Relaxed surfaces of ZrZn11Al12Au8Pd16 (P-3m1)

Miller indices refer to the conventional cell with roughly a = 8.8 Å, c = 10.8 Å. A slab's termination, or an adsorbate's site, needn't be the most stable one. Unless it was free, the lattice is the bulk crystal's, which may come from another functional.

A (01-12) slab (24 Al, 16 Au, 32 Pd, 22 Zn and 2 Zr atoms), relaxed in r2SCAN with the first 48 atoms held:
96
Lattice="8.7434 0 0 0 18.59 0 0 0 21.886" pbc="T T F"
Au 4.372 4.579 9.714
Pd 0 7.726 9.735
Pd 0 4.682 9.787
Al 2.117 6.184 9.783
Al 6.627 6.184 9.783
Au 4.372 7.803 9.754
Zn 2.151 9.337 9.81
Zn 6.592 9.337 9.81
Pd 0 10.887 9.775
Pd 4.372 1.487 9.922
Zn 2.186 3.084 9.854
Zn 6.558 3.084 9.854
Pd 4.372 10.873 9.857
Al 2.186 12.379 9.854
Al 6.558 12.379 9.854
Pd 0 13.886 9.851
Pd 4.372 13.872 9.934
Zn 2.221 15.422 9.898
Zn 6.523 15.422 9.898
Al 2.255 18.575 9.925
Al 6.488 18.575 9.925
Au 0 1.589 9.994
Au 0 16.955 9.954
Pd 4.372 17.032 9.974
Zn 0 9.38 11.892
Au 2.077 7.817 12.019
Au 6.666 7.817 12.019
Al 4.372 9.366 12.049
Pd 2.25 10.901 11.995
Pd 6.494 10.901 11.995
Zn 0 12.372 11.971
Pd 2.217 13.912 12.021
Pd 6.526 13.912 12.021
Al 4.372 18.562 12.05
Pd 2.25 1.436 12.105
Pd 6.494 1.436 12.105
Al 4.372 2.971 12.051
Au 2.077 4.52 12.081
Au 6.666 4.52 12.081
Zn 0 6.168 12.05
Zr 4.372 6.168 12.05
Al 4.372 12.365 12.05
Al 0 15.463 12.05
Al 4.372 15.463 12.05
Pd 2.217 17.015 12.079
Pd 6.526 17.015 12.079
Zn 0 18.555 12.129
Zn 0 2.957 12.209
Zn 4.372 3.24 7.417
Zn 4.372 6.209 7.444
Zr 0 18.582 7.509
Au 2.277 1.652 7.644
Au 6.467 1.652 7.644
Al 4.372 9.406 7.566
Al 0 12.371 7.647
Zn 4.372 12.361 7.61
Al 0 3.116 7.694
Pd 2.107 4.731 7.748
Pd 6.637 4.731 7.748
Al 0 6.224 7.658
Pd 2.161 7.797 7.737
Pd 6.582 7.797 7.737
Al 0 9.317 7.66
Zn 4.372 15.281 7.675
Al 0 15.405 7.699
Au 2.264 16.9 7.724
Au 6.479 16.9 7.724
Zn 4.372 18.569 7.688
Pd 2.166 10.832 7.774
Pd 6.578 10.832 7.774
Pd 2.141 13.823 7.839
Pd 6.603 13.823 7.839
Pd 4.372 1.4 14.136
Pd 0 7.791 14.096
Pd 4.372 10.902 14.086
Pd 4.372 13.915 14.057
Pd 0 16.967 14.096
Pd 4.372 17.025 14.092
Pd 0 1.389 14.225
Pd 0 4.676 14.188
Au 0 10.85 14.188
Al 2.252 12.382 14.171
Al 6.492 12.382 14.171
Au 0 13.889 14.171
Al 2.171 18.512 14.236
Al 6.573 18.512 14.236
Au 4.372 4.43 14.332
Al 2.05 6.223 14.256
Al 6.693 6.223 14.256
Zn 2.201 9.369 14.339
Zn 6.542 9.369 14.339
Zn 2.215 15.469 14.258
Zn 6.528 15.469 14.258
Zn 2.148 2.929 14.383
Zn 6.596 2.929 14.383
Au 4.372 7.803 14.355

A (01-12) slab (24 Al, 16 Au, 32 Pd, 22 Zn and 2 Zr atoms), relaxed in r2SCAN with the first 48 atoms held:
96
Lattice="8.7434 0 0 0 18.59 0 0 0 21.886" pbc="T T F"
Zn 4.372 3.24 6.167
Zn 4.372 6.209 6.194
Al 4.372 9.406 6.316
Zr 0 18.582 6.259
Au 2.277 1.652 6.394
Au 6.467 1.652 6.394
Al 0 3.116 6.444
Al 0 6.224 6.408
Al 0 9.317 6.41
Al 0 12.371 6.397
Zn 4.372 12.361 6.36
Zn 4.372 15.281 6.425
Al 0 15.405 6.449
Zn 4.372 18.569 6.438
Pd 2.107 4.731 6.498
Pd 6.637 4.731 6.498
Pd 2.161 7.797 6.487
Pd 6.582 7.797 6.487
Pd 2.166 10.832 6.524
Pd 6.578 10.832 6.524
Au 2.264 16.9 6.474
Au 6.479 16.9 6.474
Pd 2.141 13.823 6.589
Pd 6.603 13.823 6.589
Au 4.372 4.579 8.464
Pd 0 4.682 8.537
Al 2.117 6.184 8.533
Al 6.627 6.184 8.533
Pd 0 7.726 8.485
Au 4.372 7.803 8.504
Pd 0 10.887 8.525
Zn 2.186 3.084 8.604
Zn 6.558 3.084 8.604
Zn 2.151 9.337 8.56
Zn 6.592 9.337 8.56
Pd 4.372 10.873 8.607
Al 2.186 12.379 8.604
Al 6.558 12.379 8.604
Pd 0 13.886 8.601
Zn 2.221 15.422 8.648
Zn 6.523 15.422 8.648
Pd 4.372 1.487 8.672
Au 0 1.589 8.744
Pd 4.372 13.872 8.684
Au 0 16.955 8.704
Pd 4.372 17.032 8.724
Al 2.255 18.575 8.675
Al 6.488 18.575 8.675
Zn 0 6.217 10.71
Au 2.147 7.889 10.706
Au 6.596 7.889 10.706
Zn 0 9.447 10.723
Pd 2.229 10.926 10.685
Pd 6.515 10.926 10.685
Zn 0 12.363 10.728
Pd 2.198 13.897 10.711
Pd 6.546 13.897 10.711
Pd 2.213 16.975 10.736
Pd 6.531 16.975 10.736
Pd 2.237 1.419 10.753
Pd 6.506 1.419 10.753
Al 4.372 2.936 10.834
Au 2.1 4.488 10.82
Au 6.644 4.488 10.82
Al 4.372 9.405 10.81
Al 4.372 12.384 10.769
Al 4.372 15.454 10.796
Al 4.372 18.525 10.8
Zr 4.372 6.143 10.932
Al 0 15.396 10.865
Zn 0 18.53 10.864
Zn 0 2.92 11.021
Pd 0 7.827 12.782
Pd 4.372 10.936 12.822
Pd 4.372 13.916 12.787
Pd 0 16.945 12.832
Pd 4.372 16.99 12.822
Pd 4.372 1.341 12.867
Pd 0 4.745 12.875
Al 2.255 12.392 12.904
Al 6.489 12.392 12.904
Al 2.173 18.476 12.934
Al 6.57 18.476 12.934
Pd 0 1.327 12.981
Al 2.028 6.282 12.951
Al 6.716 6.282 12.951
Au 0 10.879 13.008
Au 0 13.859 12.98
Zn 2.21 15.454 12.976
Zn 6.533 15.454 12.976
Zn 2.127 2.866 13.089
Zn 6.617 2.866 13.089
Au 4.372 4.318 13.114
Au 4.372 7.867 13.138
Zn 2.198 9.408 13.077
Zn 6.545 9.408 13.077

A (01-12) slab with H added as an adsorbate (24 Al, 16 Au, 1 H, 32 Pd, 22 Zn and 2 Zr atoms), relaxed in r2SCAN with the first 48 atoms held:
97
Lattice="8.7434 0 0 0 18.59 0 0 0 21.886" pbc="T T F"
Zn 2.148 2.929 6.253
Zn 6.596 2.929 6.253
Au 4.372 4.43 6.304
Au 4.372 7.803 6.281
Zn 2.201 9.369 6.297
Zn 6.542 9.369 6.297
Pd 0 1.389 6.411
Pd 0 4.676 6.448
Al 2.05 6.223 6.38
Al 6.693 6.223 6.38
Au 0 10.85 6.449
Zn 2.215 15.469 6.378
Zn 6.528 15.469 6.378
Al 2.171 18.512 6.4
Al 6.573 18.512 6.4
Pd 4.372 1.4 6.5
Pd 0 7.791 6.54
Pd 4.372 10.902 6.55
Al 2.252 12.382 6.465
Al 6.492 12.382 6.465
Au 0 13.889 6.465
Pd 0 16.967 6.54
Pd 4.372 17.025 6.544
Pd 4.372 13.915 6.579
Zn 0 2.957 8.427
Pd 2.25 1.436 8.531
Pd 6.494 1.436 8.531
Zn 0 18.555 8.507
Al 4.372 2.971 8.585
Au 2.077 4.52 8.555
Au 6.666 4.52 8.555
Zn 0 6.168 8.586
Zr 4.372 6.168 8.586
Au 2.077 7.817 8.617
Au 6.666 7.817 8.617
Al 4.372 9.366 8.587
Pd 2.25 10.901 8.641
Pd 6.494 10.901 8.641
Al 4.372 12.365 8.586
Pd 2.217 13.912 8.615
Pd 6.526 13.912 8.615
Al 0 15.463 8.586
Al 4.372 15.463 8.586
Pd 2.217 17.015 8.557
Pd 6.526 17.015 8.557
Al 4.372 18.562 8.586
Zn 0 9.38 8.744
Zn 0 12.372 8.665
Pd 4.377 1.492 10.647
Pd 4.379 17.007 10.642
Au 0.015 1.514 10.652
Pd 4.379 10.905 10.723
Pd 4.377 13.89 10.689
Pd 0.011 13.957 10.684
Zn 2.209 15.437 10.703
Zn 6.55 15.447 10.713
Au 0.006 17.092 10.679
Zn 2.19 3.087 10.768
Zn 6.56 3.059 10.76
Pd 0.004 4.656 10.793
Al 2.121 6.196 10.804
Pd 0.003 7.703 10.813
Zn 2.165 9.325 10.804
Zn 6.594 9.352 10.782
Pd 0.013 10.884 10.775
Al 2.179 12.356 10.769
Al 6.583 12.372 10.76
Al 2.274 18.586 10.811
Al 6.485 18.579 10.802
Al 6.599 6.196 10.856
Au 4.371 7.805 10.914
Au 4.36 4.622 10.978
Pd 2.183 10.81 12.831
Pd 6.609 10.848 12.818
Pd 2.145 13.821 12.755
Pd 6.635 13.832 12.755
Zn 4.371 0.002 12.929
Al 0.004 3.109 12.91
Pd 6.646 4.711 12.865
Pd 2.069 4.813 12.908
Al 8.68 6.241 12.916
Pd 2.127 7.749 12.921
Pd 6.609 7.833 12.873
Al 0.019 9.328 12.923
Al 0.022 12.371 12.935
Al 0.016 15.407 12.892
Au 2.296 16.861 12.913
Au 6.493 16.885 12.936
Au 6.508 1.632 13.01
Au 2.268 1.709 13.002
Al 4.402 9.449 13.041
Zn 4.393 12.367 12.989
Zn 4.397 15.254 12.976
Zn 4.404 3.187 13.198
Zn 4.52 6.251 13.232
Zr 0.043 18.565 13.184
H 2.744 6.241 13.829

A (01-12) slab with H added as an adsorbate (24 Al, 16 Au, 1 H, 32 Pd, 22 Zn and 2 Zr atoms), relaxed in r2SCAN with the first 48 atoms held:
97
Lattice="8.7434 0 0 0 18.59 0 0 0 21.886" pbc="T T F"
Zn 2.148 2.929 6.253
Zn 6.596 2.929 6.253
Au 4.372 4.43 6.304
Au 4.372 7.803 6.281
Zn 2.201 9.369 6.297
Zn 6.542 9.369 6.297
Pd 0 1.389 6.411
Pd 0 4.676 6.448
Al 2.05 6.223 6.38
Al 6.693 6.223 6.38
Au 0 10.85 6.449
Zn 2.215 15.469 6.378
Zn 6.528 15.469 6.378
Al 2.171 18.512 6.4
Al 6.573 18.512 6.4
Pd 4.372 1.4 6.5
Pd 0 7.791 6.54
Pd 4.372 10.902 6.55
Al 2.252 12.382 6.465
Al 6.492 12.382 6.465
Au 0 13.889 6.465
Pd 0 16.967 6.54
Pd 4.372 17.025 6.544
Pd 4.372 13.915 6.579
Zn 0 2.957 8.427
Pd 2.25 1.436 8.531
Pd 6.494 1.436 8.531
Zn 0 18.555 8.507
Al 4.372 2.971 8.585
Au 2.077 4.52 8.555
Au 6.666 4.52 8.555
Zn 0 6.168 8.586
Zr 4.372 6.168 8.586
Au 2.077 7.817 8.617
Au 6.666 7.817 8.617
Al 4.372 9.366 8.587
Pd 2.25 10.901 8.641
Pd 6.494 10.901 8.641
Al 4.372 12.365 8.586
Pd 2.217 13.912 8.615
Pd 6.526 13.912 8.615
Al 0 15.463 8.586
Al 4.372 15.463 8.586
Pd 2.217 17.015 8.557
Pd 6.526 17.015 8.557
Al 4.372 18.562 8.586
Zn 0 9.38 8.744
Zn 0 12.372 8.665
Pd 4.374 17.008 10.638
Au 0.007 1.509 10.654
Pd 4.373 1.482 10.653
Zn 6.573 3.045 10.743
Pd 0.007 4.633 10.741
Pd 4.365 10.896 10.746
Pd 4.374 13.895 10.682
Pd 0.01 13.96 10.681
Zn 2.207 15.444 10.716
Zn 6.547 15.447 10.704
Au 0.008 17.092 10.68
Zn 2.179 3.048 10.756
Al 6.597 6.189 10.848
Pd 0.008 7.698 10.807
Zn 2.157 9.352 10.77
Zn 6.593 9.353 10.78
Pd 0.019 10.878 10.792
Al 2.177 12.361 10.781
Al 6.579 12.371 10.756
Al 2.271 18.578 10.81
Al 6.482 18.578 10.811
Au 4.375 4.541 10.919
Al 2.146 6.198 10.875
Au 4.353 7.835 10.899
Pd 6.625 13.835 12.746
Pd 6.65 4.715 12.85
Pd 6.596 10.857 12.828
Pd 2.139 13.825 12.762
Al 0.007 3.122 12.907
Pd 2.101 4.72 12.866
Al 8.739 6.204 12.908
Pd 2.086 7.837 12.913
Pd 6.574 7.792 12.864
Al 8.671 9.303 12.889
Pd 2.127 10.788 12.88
Al 0.011 12.391 12.935
Al 0.01 15.411 12.89
Au 2.276 16.886 12.936
Au 6.485 16.869 12.927
Zn 4.385 18.577 12.934
Au 2.279 1.668 13.014
Au 6.477 1.681 13.003
Al 4.48 9.429 13.019
Zn 4.377 12.389 12.972
Zn 4.379 15.264 12.973
Zn 4.366 6.198 13.143
Zn 4.377 3.248 13.244
Zr 0.001 18.581 13.181
H 2.808 9.341 13.837

A (01-12) slab with H added as an adsorbate (24 Al, 16 Au, 1 H, 32 Pd, 22 Zn and 2 Zr atoms), relaxed in r2SCAN with the first 48 atoms held:
97
Lattice="8.7434 0 0 0 18.59 0 0 0 21.886" pbc="T T F"
Zn 2.148 2.929 6.253
Zn 6.596 2.929 6.253
Au 4.372 4.43 6.304
Au 4.372 7.803 6.281
Zn 2.201 9.369 6.297
Zn 6.542 9.369 6.297
Pd 0 1.389 6.411
Pd 0 4.676 6.448
Al 2.05 6.223 6.38
Al 6.693 6.223 6.38
Au 0 10.85 6.449
Zn 2.215 15.469 6.378
Zn 6.528 15.469 6.378
Al 2.171 18.512 6.4
Al 6.573 18.512 6.4
Pd 4.372 1.4 6.5
Pd 0 7.791 6.54
Pd 4.372 10.902 6.55
Al 2.252 12.382 6.465
Al 6.492 12.382 6.465
Au 0 13.889 6.465
Pd 0 16.967 6.54
Pd 4.372 17.025 6.544
Pd 4.372 13.915 6.579
Zn 0 2.957 8.427
Pd 2.25 1.436 8.531
Pd 6.494 1.436 8.531
Zn 0 18.555 8.507
Al 4.372 2.971 8.585
Au 2.077 4.52 8.555
Au 6.666 4.52 8.555
Zn 0 6.168 8.586
Zr 4.372 6.168 8.586
Au 2.077 7.817 8.617
Au 6.666 7.817 8.617
Al 4.372 9.366 8.587
Pd 2.25 10.901 8.641
Pd 6.494 10.901 8.641
Al 4.372 12.365 8.586
Pd 2.217 13.912 8.615
Pd 6.526 13.912 8.615
Al 0 15.463 8.586
Al 4.372 15.463 8.586
Pd 2.217 17.015 8.557
Pd 6.526 17.015 8.557
Al 4.372 18.562 8.586
Zn 0 9.38 8.744
Zn 0 12.372 8.665
Pd 4.372 1.487 10.643
Pd 4.372 17.004 10.635
Au 0 1.518 10.653
Zn 2.182 3.062 10.741
Zn 6.562 3.062 10.741
Pd 0 4.644 10.743
Pd 4.372 10.897 10.732
Pd 4.372 13.881 10.688
Pd 0 13.95 10.68
Zn 2.201 15.435 10.7
Zn 6.543 15.435 10.7
Au 0 17.092 10.7
Pd 0 7.691 10.795
Zn 2.145 9.352 10.786
Zn 6.599 9.352 10.786
Pd 0 10.887 10.781
Al 2.173 12.36 10.766
Al 6.571 12.36 10.766
Al 2.251 18.581 10.812
Al 6.492 18.581 10.812
Al 2.143 6.2 10.858
Al 6.6 6.2 10.858
Au 4.372 7.844 10.884
Au 4.372 4.589 10.951
Pd 2.158 10.834 12.831
Pd 6.585 10.834 12.831
Pd 2.132 13.827 12.753
Pd 6.611 13.827 12.753
Al 0 3.134 12.904
Pd 2.101 4.724 12.859
Pd 6.642 4.724 12.859
Al 0 6.22 12.915
Pd 2.148 7.812 12.867
Pd 6.596 7.812 12.867
Al 0 9.311 12.918
Al 0 12.377 12.943
Al 0 15.383 12.894
Au 2.242 16.878 12.895
Au 6.501 16.878 12.895
Zn 4.372 18.58 12.91
Au 2.24 1.662 12.964
Au 6.503 1.662 12.964
Zn 4.372 12.368 12.994
Zn 4.372 15.277 12.957
Al 4.372 9.426 13.06
Zn 4.372 3.198 13.212
Zn 4.372 6.237 13.171
Zr 0 18.566 13.474
H 0 18.508 15.322

A (01-12) slab with N added as an adsorbate (24 Al, 16 Au, 1 N, 32 Pd, 22 Zn and 2 Zr atoms), relaxed in r2SCAN with the first 48 atoms held:
97
Lattice="8.7434 0 0 0 18.59 0 0 0 21.886" pbc="T T F"
Zn 2.148 2.929 6.253
Zn 6.596 2.929 6.253
Au 4.372 4.43 6.304
Au 4.372 7.803 6.281
Zn 2.201 9.369 6.297
Zn 6.542 9.369 6.297
Pd 0 1.389 6.411
Pd 0 4.676 6.448
Al 2.05 6.223 6.38
Al 6.693 6.223 6.38
Au 0 10.85 6.449
Zn 2.215 15.469 6.378
Zn 6.528 15.469 6.378
Al 2.171 18.512 6.4
Al 6.573 18.512 6.4
Pd 4.372 1.4 6.5
Pd 0 7.791 6.54
Pd 4.372 10.902 6.55
Al 2.252 12.382 6.465
Al 6.492 12.382 6.465
Au 0 13.889 6.465
Pd 0 16.967 6.54
Pd 4.372 17.025 6.544
Pd 4.372 13.915 6.579
Zn 0 2.957 8.427
Pd 2.25 1.436 8.531
Pd 6.494 1.436 8.531
Zn 0 18.555 8.507
Al 4.372 2.971 8.585
Au 2.077 4.52 8.555
Au 6.666 4.52 8.555
Zn 0 6.168 8.586
Zr 4.372 6.168 8.586
Au 2.077 7.817 8.617
Au 6.666 7.817 8.617
Al 4.372 9.366 8.587
Pd 2.25 10.901 8.641
Pd 6.494 10.901 8.641
Al 4.372 12.365 8.586
Pd 2.217 13.912 8.615
Pd 6.526 13.912 8.615
Al 0 15.463 8.586
Al 4.372 15.463 8.586
Pd 2.217 17.015 8.557
Pd 6.526 17.015 8.557
Al 4.372 18.562 8.586
Zn 0 9.38 8.744
Zn 0 12.372 8.665
Pd 4.322 1.465 10.632
Pd 4.371 16.996 10.624
Au 8.712 1.528 10.654
Pd 4.373 10.899 10.727
Pd 0.002 13.943 10.682
Pd 4.373 13.881 10.69
Zn 2.2 15.429 10.693
Zn 6.536 15.422 10.699
Au 8.724 17.056 10.675
Al 2.226 -0.002 10.803
Al 6.483 0.004 10.832
Zn 2.142 3.042 10.833
Zn 6.556 3.091 10.751
Pd 0.018 4.659 10.802
Al 2.143 6.248 10.842
Al 6.607 6.227 10.834
Pd 0 7.709 10.79
Zn 2.156 9.364 10.782
Zn 6.595 9.367 10.783
Pd 0.004 10.888 10.783
Al 2.172 12.37 10.76
Al 6.575 12.365 10.766
Au 4.338 4.567 10.899
Au 4.385 7.835 10.895
Pd 6.59 10.847 12.834
Pd 2.16 10.86 12.828
Pd 2.144 13.837 12.755
Pd 6.608 13.83 12.76
Au 6.205 1.757 12.94
Pd 2.103 4.833 12.851
Pd 6.639 4.821 12.877
Al 0.003 6.305 12.95
Pd 6.598 7.842 12.867
Pd 2.152 7.869 12.877
Al 0.001 9.337 12.933
Al 0.004 12.388 12.946
Zn 4.361 15.315 12.938
Al 0.02 15.372 12.915
Au 6.564 16.834 12.906
Au 2.188 16.9 12.868
Zn 4.437 18.376 12.936
Al 8.622 3.242 12.98
Zn 4.378 12.373 12.99
Au 2.703 1.676 13.063
Al 4.374 9.44 13.061
Zn 4.37 6.319 13.196
Zr 0.045 0.224 13.274
Zn 4.407 3.584 13.415
N 0.655 1.896 13.961

A (01-12) slab with N added as an adsorbate (24 Al, 16 Au, 1 N, 32 Pd, 22 Zn and 2 Zr atoms), relaxed in r2SCAN with the first 48 atoms held:
97
Lattice="8.7434 0 0 0 18.59 0 0 0 21.886" pbc="T T F"
Zn 2.148 2.929 6.253
Zn 6.596 2.929 6.253
Au 4.372 4.43 6.304
Au 4.372 7.803 6.281
Zn 2.201 9.369 6.297
Zn 6.542 9.369 6.297
Pd 0 1.389 6.411
Pd 0 4.676 6.448
Al 2.05 6.223 6.38
Al 6.693 6.223 6.38
Au 0 10.85 6.449
Zn 2.215 15.469 6.378
Zn 6.528 15.469 6.378
Al 2.171 18.512 6.4
Al 6.573 18.512 6.4
Pd 4.372 1.4 6.5
Pd 0 7.791 6.54
Pd 4.372 10.902 6.55
Al 2.252 12.382 6.465
Al 6.492 12.382 6.465
Au 0 13.889 6.465
Pd 0 16.967 6.54
Pd 4.372 17.025 6.544
Pd 4.372 13.915 6.579
Zn 0 2.957 8.427
Pd 2.25 1.436 8.531
Pd 6.494 1.436 8.531
Zn 0 18.555 8.507
Al 4.372 2.971 8.585
Au 2.077 4.52 8.555
Au 6.666 4.52 8.555
Zn 0 6.168 8.586
Zr 4.372 6.168 8.586
Au 2.077 7.817 8.617
Au 6.666 7.817 8.617
Al 4.372 9.366 8.587
Pd 2.25 10.901 8.641
Pd 6.494 10.901 8.641
Al 4.372 12.365 8.586
Pd 2.217 13.912 8.615
Pd 6.526 13.912 8.615
Al 0 15.463 8.586
Al 4.372 15.463 8.586
Pd 2.217 17.015 8.557
Pd 6.526 17.015 8.557
Al 4.372 18.562 8.586
Zn 0 9.38 8.744
Zn 0 12.372 8.665
Pd 4.372 1.449 10.593
Pd 4.372 17.006 10.636
Au 0 1.523 10.683
Pd 4.372 10.901 10.726
Pd 0 13.942 10.682
Pd 4.372 13.883 10.688
Zn 2.207 15.428 10.698
Zn 6.537 15.428 10.698
Au 0 17.041 10.661
Al 2.24 0.007 10.836
Al 6.504 0.007 10.836
Zn 2.165 3.069 10.79
Zn 6.579 3.069 10.79
Pd 0 4.675 10.788
Al 2.135 6.243 10.837
Al 6.608 6.243 10.837
Pd 0 7.716 10.79
Zn 2.154 9.367 10.783
Zn 6.59 9.367 10.783
Pd 0 10.888 10.782
Al 2.17 12.367 10.764
Al 6.573 12.367 10.764
Au 4.372 4.581 10.903
Au 4.372 7.835 10.898
Pd 2.157 10.849 12.831
Pd 6.586 10.849 12.831
Pd 2.139 13.829 12.758
Pd 6.604 13.829 12.758
Pd 2.104 4.813 12.856
Pd 6.64 4.813 12.856
Pd 2.149 7.85 12.872
Pd 6.594 7.85 12.872
Al 0 9.34 12.935
Al 0 12.386 12.945
Al 0 15.366 12.91
Au 2.208 16.864 12.896
Au 6.536 16.864 12.896
Au 2.601 1.74 12.977
Au 6.142 1.74 12.977
Al 0 3.286 12.991
Al 0 6.308 12.951
Zn 4.372 12.371 12.991
Zn 4.372 15.291 12.952
Zn 4.372 18.41 12.96
Al 4.372 9.443 13.062
Zn 4.372 6.32 13.197
Zr 0 0.15 13.28
Zn 4.372 3.574 13.418
N 0 1.843 14.091

A (01-12) slab (24 Al, 16 Au, 32 Pd, 22 Zn and 2 Zr atoms), relaxed in r2SCAN with the first 48 atoms held:
96
Lattice="8.7434 0 0 0 18.59 0 0 0 21.886" pbc="T T F"
Zn 2.148 2.929 6.253
Zn 6.596 2.929 6.253
Au 4.372 4.43 6.304
Au 4.372 7.803 6.281
Zn 2.201 9.369 6.297
Zn 6.542 9.369 6.297
Pd 0 1.389 6.411
Pd 0 4.676 6.448
Al 2.05 6.223 6.38
Al 6.693 6.223 6.38
Au 0 10.85 6.449
Zn 2.215 15.469 6.378
Zn 6.528 15.469 6.378
Al 2.171 18.512 6.4
Al 6.573 18.512 6.4
Pd 4.372 1.4 6.5
Pd 0 7.791 6.54
Pd 4.372 10.902 6.55
Al 2.252 12.382 6.465
Al 6.492 12.382 6.465
Au 0 13.889 6.465
Pd 0 16.967 6.54
Pd 4.372 17.025 6.544
Pd 4.372 13.915 6.579
Zn 0 2.957 8.427
Pd 2.25 1.436 8.531
Pd 6.494 1.436 8.531
Zn 0 18.555 8.507
Al 4.372 2.971 8.585
Au 2.077 4.52 8.555
Au 6.666 4.52 8.555
Zn 0 6.168 8.586
Zr 4.372 6.168 8.586
Au 2.077 7.817 8.617
Au 6.666 7.817 8.617
Al 4.372 9.366 8.587
Pd 2.25 10.901 8.641
Pd 6.494 10.901 8.641
Al 4.372 12.365 8.586
Pd 2.217 13.912 8.615
Pd 6.526 13.912 8.615
Al 0 15.463 8.586
Al 4.372 15.463 8.586
Pd 2.217 17.015 8.557
Pd 6.526 17.015 8.557
Al 4.372 18.562 8.586
Zn 0 9.38 8.744
Zn 0 12.372 8.665
Pd 4.373 1.486 10.649
Pd 4.373 17.003 10.638
Au 0.001 1.516 10.652
Zn 6.565 3.056 10.749
Pd 0.002 4.643 10.75
Pd 4.373 10.902 10.73
Pd 4.373 13.884 10.687
Pd 0.001 13.955 10.684
Zn 2.203 15.441 10.709
Zn 6.543 15.441 10.708
Au 0.002 17.093 10.682
Zn 2.182 3.055 10.75
Pd 0.002 7.695 10.793
Zn 2.152 9.351 10.786
Zn 6.594 9.351 10.786
Pd 0.002 10.883 10.779
Al 2.171 12.364 10.766
Al 6.574 12.364 10.766
Al 2.267 18.579 10.808
Al 6.479 18.578 10.808
Au 4.374 4.573 10.942
Al 2.144 6.199 10.857
Al 6.603 6.199 10.857
Au 4.374 7.834 10.888
Pd 2.16 10.834 12.828
Pd 6.587 10.834 12.828
Pd 2.128 13.827 12.755
Pd 6.619 13.826 12.755
Al 0.004 3.123 12.906
Pd 2.097 4.728 12.859
Pd 6.651 4.728 12.859
Al 0.002 6.228 12.911
Pd 2.151 7.812 12.866
Pd 6.596 7.812 12.866
Al 0.002 9.311 12.919
Al 0.002 12.373 12.938
Al 0.002 15.407 12.89
Au 2.27 16.876 12.926
Au 6.479 16.871 12.926
Zn 4.376 18.579 12.928
Au 2.272 1.671 13.001
Au 6.478 1.676 13
Zn 4.374 12.369 12.992
Zn 4.373 15.258 12.971
Al 4.374 9.428 13.054
Zn 4.373 3.235 13.229
Zn 4.374 6.227 13.169
Zr 0.001 18.579 13.181

A (11-20) slab (24 Al, 16 Au, 32 Pd, 22 Zn and 2 Zr atoms), relaxed in r2SCAN with the first 48 atoms held:
96
Lattice="10.7817 0 0 0 15.1441 0 0 0 21.6663" pbc="T T F"
Pd 2.79 3.823 9.622
Au 9.8 6.247 9.577
Al 1.855 6.27 9.617
Au 0.981 8.897 9.577
Al 8.926 8.874 9.617
Pd 7.992 11.321 9.622
Zn 3.662 1.282 9.721
Pd 6.267 1.28 9.717
Pd 7.992 3.749 9.75
Zn 0 3.786 9.686
Al 5.391 3.786 9.686
Pd 4.515 6.292 9.654
Zn 7.12 6.29 9.651
Zn 3.662 8.854 9.651
Pd 6.267 8.852 9.654
Zn 0 11.358 9.686
Pd 2.79 11.395 9.75
Al 5.391 11.358 9.686
Pd 4.515 13.864 9.717
Zn 7.12 13.862 9.721
Au 0.981 1.325 9.795
Al 8.926 1.302 9.755
Al 1.855 13.842 9.755
Au 9.8 13.819 9.795
Zn 0 0 11.872
Al 5.391 0 11.872
Pd 7.992 0.074 11.872
Zn 1.991 2.524 11.872
Pd 4.59 2.524 11.872
Al 7.188 2.524 11.872
Pd 9.8 2.524 11.872
Au 0.981 4.923 11.872
Zn 3.662 5.008 11.872
Pd 6.267 5.012 11.872
Al 8.926 4.968 11.872
Zr 0 7.572 11.872
Au 2.818 7.572 11.872
Al 5.391 7.572 11.872
Au 7.963 7.572 11.872
Pd 4.515 10.132 11.872
Zn 7.12 10.136 11.872
Al 1.855 10.176 11.872
Au 9.8 10.222 11.872
Pd 0.982 12.62 11.872
Al 3.594 12.62 11.872
Pd 6.191 12.62 11.872
Zn 8.79 12.62 11.872
Pd 2.79 15.07 11.872
Zn 0 7.572 7.332
Zr 0 0 7.359
Zn 8.801 5.096 7.36
Zn 1.981 10.048 7.36
Au 2.809 0.021 7.546
Al 1.826 2.557 7.525
Zn 7.149 2.588 7.457
Au 9.857 2.665 7.481
Al 3.601 5.055 7.492
Al 5.391 7.572 7.54
Al 7.181 10.09 7.492
Au 0.925 12.479 7.481
Zn 3.633 12.556 7.457
Al 8.956 12.587 7.525
Au 7.973 15.123 7.546
Al 5.391 0 7.564
Pd 4.511 2.568 7.638
Pd 0.996 5.056 7.613
Pd 6.19 5.069 7.606
Pd 2.759 7.515 7.605
Pd 8.023 7.629 7.605
Pd 4.592 10.075 7.606
Pd 9.786 10.088 7.613
Pd 6.271 12.576 7.638
Pd 6.293 1.306 13.904
Pd 8.033 3.751 13.925
Pd 4.542 6.286 13.934
Pd 6.239 8.858 13.934
Pd 2.749 11.393 13.925
Pd 4.489 13.838 13.904
Au 0.927 1.276 14.007
Al 8.926 1.291 13.993
Pd 2.821 3.804 13.97
Al 5.409 3.803 14.044
Al 5.373 11.341 14.044
Pd 7.961 11.34 13.97
Al 1.856 13.853 13.993
Au 9.854 13.868 14.007
Zn 3.642 1.243 14.054
Al 1.931 6.232 14.089
Al 8.851 8.912 14.089
Zn 7.14 13.901 14.054
Zn 10.769 3.748 14.15
Au 9.82 6.241 14.175
Zn 7.136 6.286 14.207
Au 0.961 8.903 14.175
Zn 3.646 8.858 14.207
Zn 0.013 11.396 14.15
